Relaxed surfaces of Ga5Si3O15Ir (P-1)

Miller indices refer to the conventional cell with roughly a = 7.8 Å, b = 6.0 Å, c = 12.0 Å, alpha = 90.0°, beta = 99.5°, gamma = 90.0°. A slab's termination, or an adsorbate's site, needn't be the most stable one. Unless it was free, the lattice is the bulk crystal's, which may come from another functional.

A (001) slab (10 Ga, 2 Ir, 30 O and 6 Si atoms), relaxed in r2SCAN with the first 20 atoms held:
48
Lattice="6.0138 0 0 0.0915 7.712 0 0 0 26.477" pbc="T T F"
O 5.972 6.749 11.094
O 3.255 6.798 11.093
O 0.162 2.886 11.369
O 2.871 2.875 11.383
Si 4.609 6.478 11.988
Ga 1.607 6.685 12.006
O 4.536 4.873 12.353
O 1.683 5.045 12.794
O 1.505 0.346 13.148
Ir 0.086 3.836 13.191
Ga 3.091 3.844 13.18
O 4.64 7.29 13.351
O 4.499 2.615 13.515
O 1.642 2.811 14.002
Ga 4.551 1.024 14.413
Si 1.57 1.228 14.45
O 3.315 4.733 15.053
O 6.038 4.713 15.068
O 0.194 0.996 15.342
O 2.916 0.976 15.357
O 3.207 4.956 7.148
O 5.947 4.948 7.156
Ga 1.572 5.016 7.922
Si 4.576 5.146 7.974
O 4.591 6.767 8.507
O 1.588 6.769 8.705
O 1.55 3.746 9.241
Ga 3.124 7.695 9.349
O 4.556 4.327 9.366
Ga 6.073 7.686 9.351
O 4.518 1.216 9.64
O 1.502 1.167 9.903
Si 1.529 2.736 10.44
Ga 4.512 2.909 10.42
Si 4.663 4.505 15.976
Ga 1.688 4.739 16.043
O 4.617 2.908 16.424
O 1.809 3.133 16.973
O 1.691 6.247 16.973
Ga 3.156 1.79 17.132
Ir 0.217 1.866 17.166
O 4.735 5.408 17.248
O 4.607 0.742 17.637
O 1.729 0.893 18.042
Si 1.732 6.946 18.436
Ga 4.735 6.758 18.479
O 0.36 6.736 19.248
O 3.093 6.664 19.245

A (001) slab (10 Ga, 2 Ir, 30 O and 6 Si atoms), relaxed in r2SCAN:
48
Lattice="6.0138 0 0 0.0915 7.712 0 0 0 26.4906" pbc="T T F"
O 3.159 6.733 7.26
O 5.903 6.663 7.265
Ga 1.524 6.664 8.048
Si 4.523 6.44 8.058
O 4.436 4.784 8.467
O 1.564 4.941 8.854
O 1.438 0.347 9.25
Ir 5.958 3.83 9.36
Ga 3.013 3.921 9.429
O 4.557 7.15 9.516
O 4.355 2.594 9.663
O 1.551 2.82 10.183
Ga 4.474 0.933 10.464
Si 1.477 1.208 10.566
O 3.225 4.832 11.145
O 5.964 4.814 11.097
O 2.846 0.932 11.47
O 0.094 0.988 11.457
Si 4.589 5.091 12.011
Ga 1.59 4.912 12.063
O 4.62 6.646 12.487
O 1.588 6.586 12.767
Ga 0 0 13.245
Ga 3.007 0 13.245
O 1.51 3.552 13.208
O 4.595 4.16 13.283
O 4.517 1.126 13.724
O 1.485 1.066 14.003
Ga 4.515 2.8 14.427
Si 1.516 2.621 14.479
O 6.011 6.724 15.034
O 3.26 6.78 15.021
O 2.881 2.88 15.346
O 0.141 2.898 15.394
Si 4.628 6.504 15.925
Ga 1.631 6.779 16.027
O 4.554 4.892 16.308
O 1.751 5.118 16.827
O 1.549 0.562 16.974
Ga 3.093 3.791 17.062
Ir 0.147 3.882 17.131
O 4.667 7.365 17.241
O 4.541 2.771 17.637
O 1.669 2.928 18.024
Ga 4.581 1.048 18.442
Si 1.582 1.272 18.433
O 0.202 1.049 19.226
O 2.947 0.979 19.231

A (10-2) slab (30 Ga, 6 Ir, 90 O and 18 Si atoms), relaxed in r2SCAN:
144
Lattice="6.0138 0 0 -0.3091 17.9154 0 0 0 30.8138" pbc="T T F"
O -0.027 6.524 7.106
O 2.79 6.616 7.115
Ga 4.409 7.187 7.715
O 4.564 1.989 7.778
Si 1.371 6.878 7.821
O 4.345 9.07 7.841
O 1.251 8.405 8.301
O 4.228 11.88 8.747
O 1.334 11.914 8.774
Ga 1.359 10.011 8.939
Si 4.276 10.184 8.958
Si 4.503 2.638 9.156
O 1.45 5.898 9.235
O 4.394 6.429 9.494
O 3.199 3.617 9.608
O 5.816 3.636 9.614
O 5.706 10.217 9.829
O 2.946 10.073 9.904
Ga 1.506 3.055 10.002
Ga 2.762 12.327 9.977
O 1.507 1.223 10.116
Ir -0.197 12.209 10.075
O 4.517 1.361 10.344
Ga 2.961 5.596 10.323
O 2.671 14.389 10.312
O -0.091 14.359 10.396
O 1.242 16.679 10.397
Ga 0.013 0.087 10.535
Ga 3.035 0.083 10.531
Ir 5.899 5.522 10.478
O 4.242 16.79 10.58
Si 1.294 15.093 10.946
Ga 4.286 14.979 11.102
O 1.392 12.254 11.32
O 1.488 4.485 11.415
O -0.053 7.38 11.44
O 2.657 7.357 11.428
O 4.191 12.332 11.364
O 4.298 5.187 11.721
Ga 4.295 7.982 12.114
Si 1.317 7.844 12.232
O 4.341 9.76 12.225
O 2.88 0.474 12.437
O 0.132 0.419 12.47
O 1.361 15.212 12.532
O 1.282 9.378 12.565
Si 4.288 11.277 12.638
Ga 1.288 11.153 12.756
O 4.509 2.847 12.925
O 4.333 14.841 12.89
Ga 4.516 1.093 13.191
Si 4.393 4.407 13.15
Si 1.509 0.88 13.277
Ga 1.423 4.212 13.28
O 2.942 11.571 13.541
O 5.649 11.637 13.495
O 1.441 2.431 13.588
O 1.385 6.98 13.639
O 5.788 4.869 13.936
O 4.249 7.371 13.857
O 3.042 4.821 13.987
Ga 1.314 14.997 14.319
Si 4.308 14.941 14.472
O 1.294 17.911 14.636
O 4.447 0.399 14.859
Ga 2.833 6.733 14.918
Ir 5.847 6.693 14.906
O 1.287 13.269 14.915
O 2.942 15.716 14.982
O 5.689 15.727 14.97
O 4.311 13.462 15.182
Ga 2.789 12.138 15.407
Ga 5.796 12.138 15.407
O 1.268 10.814 15.631
O -0.11 8.549 15.844
O 2.636 8.56 15.832
O 4.291 11.007 15.899
Ga 2.745 17.543 15.896
Ir -0.269 17.583 15.907
O 1.441 5.961 15.955
O 4.284 6.365 16.178
Si 1.271 9.335 16.342
Ga 4.265 9.279 16.495
O 2.846 1.54 16.827
O 0.1 1.491 16.877
O 1.33 16.905 16.957
O 4.447 3.93 17.226
O 4.193 17.296 17.175
O -0.07 12.639 17.318
O 2.636 12.705 17.273
Ga 4.464 2.149 17.534
Si 4.379 5.481 17.537
Ga 1.372 5.267 17.622
Si 1.495 1.953 17.663
O 1.379 3.514 17.889
O 1.246 9.435 17.923
Ga 4.291 13.123 18.058
Si 1.29 12.999 18.176
O 4.296 14.898 18.248
O 5.756 5.942 18.343
O 4.218 9.064 18.282
O 3.008 5.887 18.377
O 1.238 14.516 18.589
Si 4.261 16.432 18.582
Ga 1.284 16.294 18.699
O 1.589 1.173 19.092
O 4.4 1.876 19.399
O 1.388 11.944 19.45
O 2.922 16.919 19.386
O 5.631 16.896 19.374
O 4.187 12.022 19.493
Ga 1.292 9.297 19.712
Si 4.284 9.183 19.868
O 1.337 7.486 20.234
Ir -0.012 0.839 20.335
Ga 2.853 6.277 20.283
Ga 5.875 6.273 20.278
O 4.337 7.597 20.417
O 5.669 9.917 20.418
Ga 2.927 0.764 20.49
O 1.37 5 20.47
O 2.908 9.887 20.502
O 4.38 5.138 20.698
Ir 5.776 12.067 20.738
Ga 4.381 3.306 20.812
Ga 2.817 11.949 20.837
O 2.633 14.203 20.91
O -0.127 14.059 20.985
O 0.072 2.724 21.2
O 2.689 2.743 21.206
O 1.184 17.847 21.32
O 4.438 0.463 21.579
Si 1.385 3.722 21.657
Si 1.302 14.092 21.856
Ga 4.22 14.265 21.874
O 4.245 12.362 22.04
O 1.351 12.396 22.067
O 4.327 15.871 22.513
O 1.323 4.372 23.035
O 1.234 15.206 22.973
Si 4.208 17.398 22.993
Ga 1.169 17.089 23.099
O 2.789 17.66 23.699
O 5.606 17.752 23.708

A (001) slab with H added as an adsorbate (10 Ga, 1 H, 2 Ir, 30 O and 6 Si atoms, net moment 1 μB), relaxed in r2SCAN with the first 34 atoms held:
49
Lattice="6.0138 0 0 0.0915 7.712 0 0 0 26.4906" pbc="T T F"
O 3.159 6.733 6.01
O 5.903 6.663 6.015
Si 4.523 6.44 6.808
Ga 1.524 6.664 6.798
O 4.436 4.784 7.217
O 1.564 4.941 7.604
O 1.438 0.347 8
Ir 5.958 3.83 8.11
Ga 3.013 3.921 8.179
O 4.557 7.15 8.266
O 4.355 2.594 8.413
O 1.551 2.82 8.933
Ga 4.474 0.933 9.214
Si 1.477 1.208 9.316
O 5.964 4.814 9.847
O 3.225 4.832 9.895
O 2.846 0.932 10.22
O 0.094 0.988 10.207
Ga 1.59 4.912 10.813
Si 4.589 5.091 10.761
O 4.62 6.646 11.237
O 1.588 6.586 11.517
Ga 0 0 11.995
Ga 3.007 0 11.995
O 1.51 3.552 11.958
O 4.595 4.16 12.033
O 4.517 1.126 12.474
O 1.485 1.066 12.753
Si 1.516 2.621 13.229
Ga 4.515 2.8 13.177
O 6.011 6.724 13.784
O 3.26 6.78 13.771
O 0.141 2.898 14.144
O 2.881 2.88 14.096
Si 4.624 6.539 14.674
Ga 1.631 6.781 14.752
O 4.513 4.995 15.196
O 1.73 5.206 15.672
O 1.63 0.553 15.781
Ga 3.027 3.875 15.783
O 4.637 7.52 15.924
Ir 0.078 4.051 16.128
O 4.424 2.918 16.582
O 1.69 2.986 16.895
Ga 4.64 1.183 17.038
Si 1.489 1.379 17.123
O 2.91 0.955 18.03
O 0.175 1.081 17.998
H 2.919 1.335 18.916

A (001) slab with H added as an adsorbate (10 Ga, 1 H, 2 Ir, 30 O and 6 Si atoms, net moment 1 μB), relaxed in r2SCAN with the first 34 atoms held:
49
Lattice="6.0138 0 0 0.0915 7.712 0 0 0 26.4906" pbc="T T F"
O 3.159 6.733 6.01
O 5.903 6.663 6.015
Si 4.523 6.44 6.808
Ga 1.524 6.664 6.798
O 4.436 4.784 7.217
O 1.564 4.941 7.604
O 1.438 0.347 8
Ir 5.958 3.83 8.11
Ga 3.013 3.921 8.179
O 4.557 7.15 8.266
O 4.355 2.594 8.413
O 1.551 2.82 8.933
Ga 4.474 0.933 9.214
Si 1.477 1.208 9.316
O 5.964 4.814 9.847
O 3.225 4.832 9.895
O 2.846 0.932 10.22
O 0.094 0.988 10.207
Ga 1.59 4.912 10.813
Si 4.589 5.091 10.761
O 4.62 6.646 11.237
O 1.588 6.586 11.517
Ga 0 0 11.995
Ga 3.007 0 11.995
O 1.51 3.552 11.958
O 4.595 4.16 12.033
O 4.517 1.126 12.474
O 1.485 1.066 12.753
Si 1.516 2.621 13.229
Ga 4.515 2.8 13.177
O 6.011 6.724 13.784
O 3.26 6.78 13.771
O 0.141 2.898 14.144
O 2.881 2.88 14.096
Si 4.624 6.604 14.696
Ga 1.621 6.829 14.752
O 4.487 5.04 15.237
O 1.636 5.127 15.544
O 1.575 0.547 15.784
Ga 3.032 3.836 15.795
O 4.681 7.615 15.895
Ir 0.061 4.043 16.08
O 4.544 2.919 16.492
O 1.653 2.967 16.768
Ga 4.591 1.127 17.248
Si 1.587 1.325 17.203
H 5.972 4.817 17.425
O 0.21 1.115 18.011
O 2.955 1.059 18.013

A (001) slab (10 Ga, 2 Ir, 30 O and 6 Si atoms), relaxed in HSE06+D4 with the first 34 atoms held:
48
Lattice="6.0138 0 0 0.0915 7.712 0 0 0 26.4906" pbc="T T F"
O 3.159 6.733 6.01
O 5.903 6.663 6.015
Si 4.523 6.44 6.808
Ga 1.524 6.664 6.798
O 4.436 4.784 7.217
O 1.564 4.941 7.604
O 1.438 0.347 8
Ir 5.958 3.83 8.11
Ga 3.013 3.921 8.179
O 4.557 7.15 8.266
O 4.355 2.594 8.413
O 1.551 2.82 8.933
Ga 4.474 0.933 9.214
Si 1.477 1.208 9.316
O 5.964 4.814 9.847
O 3.225 4.832 9.895
O 2.846 0.932 10.22
O 0.094 0.988 10.207
Ga 1.59 4.912 10.813
Si 4.589 5.091 10.761
O 4.62 6.646 11.237
O 1.588 6.586 11.517
Ga 0 0 11.995
Ga 3.007 0 11.995
O 1.51 3.552 11.958
O 4.595 4.16 12.033
O 4.517 1.126 12.474
O 1.485 1.066 12.753
Si 1.516 2.621 13.229
Ga 4.515 2.8 13.177
O 6.011 6.724 13.784
O 3.26 6.78 13.771
O 0.141 2.898 14.144
O 2.881 2.88 14.096
Si 4.628 6.515 14.665
Ga 1.631 6.777 14.762
O 4.55 4.912 15.064
O 1.732 5.111 15.541
O 1.545 0.558 15.702
Ga 3.079 3.802 15.793
Ir 0.13 3.893 15.859
O 4.665 7.393 15.963
O 4.534 2.798 16.372
O 1.651 2.929 16.727
Si 1.574 1.282 17.147
Ga 4.573 1.071 17.161
O 2.938 0.997 17.943
O 0.195 1.061 17.939

A (001) slab with H added as an adsorbate (10 Ga, 1 H, 2 Ir, 30 O and 6 Si atoms, net moment 1 μB), relaxed in HSE06+D4 with the first 34 atoms held:
49
Lattice="6.0138 0 0 0.0915 7.712 0 0 0 26.4906" pbc="T T F"
O 3.159 6.733 6.01
O 5.903 6.663 6.015
Si 4.523 6.44 6.808
Ga 1.524 6.664 6.798
O 4.436 4.784 7.217
O 1.564 4.941 7.604
O 1.438 0.347 8
Ir 5.958 3.83 8.11
Ga 3.013 3.921 8.179
O 4.557 7.15 8.266
O 4.355 2.594 8.413
O 1.551 2.82 8.933
Ga 4.474 0.933 9.214
Si 1.477 1.208 9.316
O 5.964 4.814 9.847
O 3.225 4.832 9.895
O 2.846 0.932 10.22
O 0.094 0.988 10.207
Ga 1.59 4.912 10.813
Si 4.589 5.091 10.761
O 4.62 6.646 11.237
O 1.588 6.586 11.517
Ga 0 0 11.995
Ga 3.007 0 11.995
O 1.51 3.552 11.958
O 4.595 4.16 12.033
O 4.517 1.126 12.474
O 1.485 1.066 12.753
Si 1.516 2.621 13.229
Ga 4.515 2.8 13.177
O 6.011 6.724 13.784
O 3.26 6.78 13.771
O 0.141 2.898 14.144
O 2.881 2.88 14.096
Si 4.625 6.61 14.684
Ga 1.621 6.83 14.741
O 4.493 5.053 15.229
O 1.629 5.13 15.524
O 1.572 0.556 15.753
Ga 3.029 3.85 15.778
O 4.678 7.63 15.867
Ir 0.059 4.051 16.047
O 4.546 2.941 16.464
O 1.639 2.977 16.727
Ga 4.586 1.148 17.207
Si 1.581 1.34 17.164
H 5.971 4.832 17.385
O 0.206 1.128 17.968
O 2.95 1.081 17.967
